Relaxed point defects in In2AsP (R3m)

Each is one defect in a periodic cell, named by the atoms that it adds and removes. Nearby atoms may have rearranged, and its site needn't be the most stable one. Unless it was free, the lattice is the bulk crystal's, which may come from another functional.

In in place of one As atom (As11In25P12, charge -1, atomic moments summing to 0.6 μB), loosely relaxed in r2SCAN:
48
Lattice="-8.4937 2.4519 -6.9374 -2.1234 -8.5817 -6.9374 -10.6171 1.226 6.9374" pbc="T T T"
P -10.625 -6.139 -11.172
In -10.606 -3.643 -10.484
As -14.918 -3.678 -7.9
As -10.622 -3.663 -7.858
As -6.325 -3.654 -7.89
As -4.222 -7.366 -7.819
As -8.49 0.027 -7.819
In -12.795 -4.879 -7.017
In -8.458 -4.89 -7.037
In -17.02 -4.956 -6.853
In -10.616 -1.227 -6.928
In -8.534 2.43 -6.756
P -12.766 -4.887 -4.483
P -8.476 -4.897 -4.508
P -4.244 -4.903 -4.382
P -14.845 -1.218 -4.401
P -10.613 -1.23 -4.373
P -6.364 -1.231 -4.384
P -12.741 2.452 -4.376
P -16.933 -4.926 -4.301
P -19.1 -1.175 -4.302
In -10.62 -6.132 -3.729
In -6.399 -6.114 -3.6
In -12.738 -2.476 -3.571
In -8.489 -2.491 -3.599
In -4.238 -2.451 -3.568
In -16.965 -2.444 -3.584
In -14.884 1.236 -3.572
In -14.805 -6.138 -3.533
In -10.651 1.204 -3.521
In -6.333 1.211 -3.546
In -10.623 -6.144 -1.048
As -8.521 -2.502 -0.962
As -4.24 -2.453 -0.927
As -12.73 -2.43 -0.926
As -14.835 1.216 -0.927
As -10.634 1.216 -0.901
As -6.358 1.205 -0.921
In -8.501 -0.06 -0.079
In -14.839 -3.665 -0.01
In -6.38 -3.683 -0.026
In -16.964 0.015 -0.012
In -12.762 -0.017 0.004
In -4.244 -0.006 0.007
In -10.675 -3.693 0.082
P -8.49 -0.034 2.455
P -12.731 0 2.574
In -10.59 -1.179 3.403

As in place of one In atom (As25In47P24, charge +2), relaxed in r2SCAN:
96
Lattice="4.2468 -12.2595 -6.9374 8.4937 -9.8076 6.9374 -10.6171 -11.0336 0" pbc="T T T"
P 4.25 -12.252 -4.57
P -4.229 -19.6 -4.352
P 0.013 -19.61 -4.371
P 2.128 -15.951 -4.362
P -2.117 -15.938 -4.373
P -0.015 -12.247 -4.368
P 2.108 -8.559 -4.354
P -2.107 -23.282 -4.348
P 6.377 -15.961 -4.349
In -4.204 -24.542 -3.6
In -6.371 -20.784 -3.597
In -2.137 -13.489 -3.555
In 2.085 -13.502 -3.612
In 0.023 -24.519 -3.541
In -2.101 -20.826 -3.543
In 2.129 -20.839 -3.547
In -0.008 -17.168 -3.544
In 4.246 -17.186 -3.539
In -4.241 -17.138 -3.541
In -0.021 -9.792 -3.55
As 2.151 -13.46 -0.973
As 6.349 -13.484 -0.956
As 4.232 -9.817 -0.955
As 2.128 -28.166 -0.934
As -0.002 -24.515 -0.908
As 4.25 -24.512 -0.932
As 10.72 -20.893 -0.86
As -2.112 -20.836 -0.909
As 2.152 -20.843 -0.908
As 6.428 -20.832 -0.929
As -4.247 -17.16 -0.908
As 0.007 -17.153 -0.909
As 4.235 -17.177 -0.902
As 8.507 -17.19 -0.905
As -6.346 -13.486 -0.925
As -2.122 -13.474 -0.922
As -4.295 -9.783 -0.912
As -0.033 -9.797 -0.917
As -2.103 -6.087 -0.925
As 2.103 -6.095 -0.909
As 0.008 -2.337 -0.863
In 0.044 -29.378 0.045
In 6.334 -25.776 0.01
In -2.125 -25.734 0.002
In 2.129 -25.712 0.015
In -4.246 -22.06 -0.027
In 0.02 -22.059 -0.005
In 4.287 -22.064 0.002
In 8.493 -22.124 0.032
In -6.368 -18.382 0.004
In -2.116 -18.378 -0.006
In 2.107 -18.4 0.032
In 6.365 -18.388 0.016
In -8.44 -14.686 0.049
In -4.221 -14.714 0.017
In 0.017 -14.689 -0.026
In 4.238 -14.716 -0.011
In -2.16 -11.027 0.011
In 2.099 -11.021 -0.014
In -4.237 -7.327 0.014
In -0.007 -7.349 0.014
In -2.168 -3.647 0.037
In 4.199 -29.391 0.051
In -6.364 -11.075 0.055
P 0.015 -14.697 2.537
P 4.238 -14.713 2.548
P 2.12 -11.03 2.543
P 6.357 -11.04 2.543
P 2.129 -25.74 2.569
P 0.019 -22.071 2.563
P 4.255 -22.055 2.56
P -2.116 -18.367 2.561
P 2.095 -18.401 2.607
P 6.357 -18.379 2.57
P -4.243 -14.703 2.57
P 8.483 -14.678 2.584
P -2.125 -11.024 2.566
P 0.007 -7.363 2.567
P 4.278 -7.375 2.585
In -2.12 -23.238 3.343
In -4.195 -19.637 3.342
In 0 -26.934 3.387
In 2.148 -23.291 3.37
In -0.041 -19.636 3.356
In 4.238 -19.612 3.387
In -6.341 -15.947 3.39
In -2.106 -15.907 3.36
In 2.114 -15.933 3.373
In 6.359 -15.924 3.373
In -0.001 -12.251 3.367
In 4.228 -12.265 3.352
In 2.134 -8.587 3.369
As 2.1 -15.982 6.013
As 4.216 -12.286 5.996
As -0.105 -19.672 6.087
As -2.122 -20.836 6.928

P in place of one In atom (As24In47P25, charge +2), relaxed in r2SCAN:
96
Lattice="4.2468 -12.2595 -6.9374 8.4937 -9.8076 6.9374 -10.6171 -11.0336 0" pbc="T T T"
P 4.248 -12.251 -4.693
P -2.109 -23.279 -4.356
P -4.229 -19.601 -4.361
P 0.014 -19.608 -4.379
P 2.13 -15.952 -4.374
P 6.375 -15.963 -4.358
P -2.118 -15.939 -4.382
P -0.016 -12.245 -4.379
P 2.103 -8.556 -4.366
In -4.212 -24.539 -3.632
In -6.374 -20.789 -3.631
In 2.13 -20.838 -3.553
In -0.007 -17.167 -3.552
In -2.137 -13.489 -3.565
In 2.093 -13.497 -3.648
In -0.026 -9.789 -3.559
In 0.02 -24.518 -3.548
In -2.1 -20.823 -3.549
In 4.245 -17.189 -3.545
In -4.243 -17.138 -3.549
As 2.157 -13.454 -1.003
As 6.343 -13.482 -0.983
As 4.228 -9.819 -0.982
As 2.126 -28.166 -0.946
As -0.005 -24.514 -0.915
As 4.25 -24.513 -0.943
As -2.112 -20.836 -0.916
As 2.158 -20.846 -0.913
As 6.447 -20.834 -0.939
As -4.25 -17.16 -0.915
As 0.007 -17.153 -0.916
As 4.23 -17.183 -0.906
As 8.515 -17.196 -0.909
As -6.348 -13.484 -0.934
As -2.126 -13.473 -0.933
As -4.315 -9.78 -0.916
As -0.044 -9.794 -0.926
As -2.1 -6.072 -0.933
As 2.099 -6.079 -0.914
As 10.806 -20.946 -0.831
As 0.005 -2.231 -0.834
In 0.052 -29.398 0.033
In 4.182 -29.414 0.043
In 6.329 -25.786 0.001
In -2.129 -25.732 -0.008
In 2.128 -25.712 0.006
In -4.25 -22.06 -0.042
In 0.022 -22.059 -0.011
In 4.3 -22.064 -0.008
In 8.517 -22.127 0.021
In -6.371 -18.383 -0.007
In -2.118 -18.378 -0.013
In 2.1 -18.405 0.035
In 6.366 -18.388 0.007
In -8.454 -14.664 0.04
In -4.224 -14.713 0.009
In 0.02 -14.683 -0.045
In 4.236 -14.717 -0.027
In -6.392 -11.073 0.048
In -2.174 -11.026 0.002
In 2.095 -11.019 -0.033
In -4.237 -7.32 0.004
In -0.009 -7.344 0.004
In -2.157 -3.625 0.025
P 4.255 -22.054 2.55
P 0.015 -14.694 2.521
P 4.232 -14.714 2.534
P 2.118 -11.029 2.526
P 6.353 -11.041 2.531
P 2.128 -25.741 2.56
P 0.018 -22.071 2.558
P -2.118 -18.364 2.554
P 2.081 -18.408 2.613
P 6.352 -18.376 2.562
P -4.247 -14.702 2.562
P 8.479 -14.664 2.581
P -2.129 -11.023 2.558
P 0.009 -7.366 2.559
P 4.288 -7.382 2.582
In -2.107 -15.903 3.348
In 4.224 -12.266 3.339
In -0.004 -26.93 3.38
In 2.148 -23.291 3.361
In -2.123 -23.221 3.352
In -4.183 -19.646 3.35
In -0.059 -19.644 3.368
In 4.234 -19.612 3.383
In -6.342 -15.951 3.383
In 2.108 -15.935 3.365
In 6.357 -15.919 3.363
In -0.002 -12.25 3.355
In 2.138 -8.588 3.359
As 2.085 -15.997 6.006
As 4.211 -12.29 5.984
As -0.196 -19.723 6.117
P -2.122 -20.834 6.936
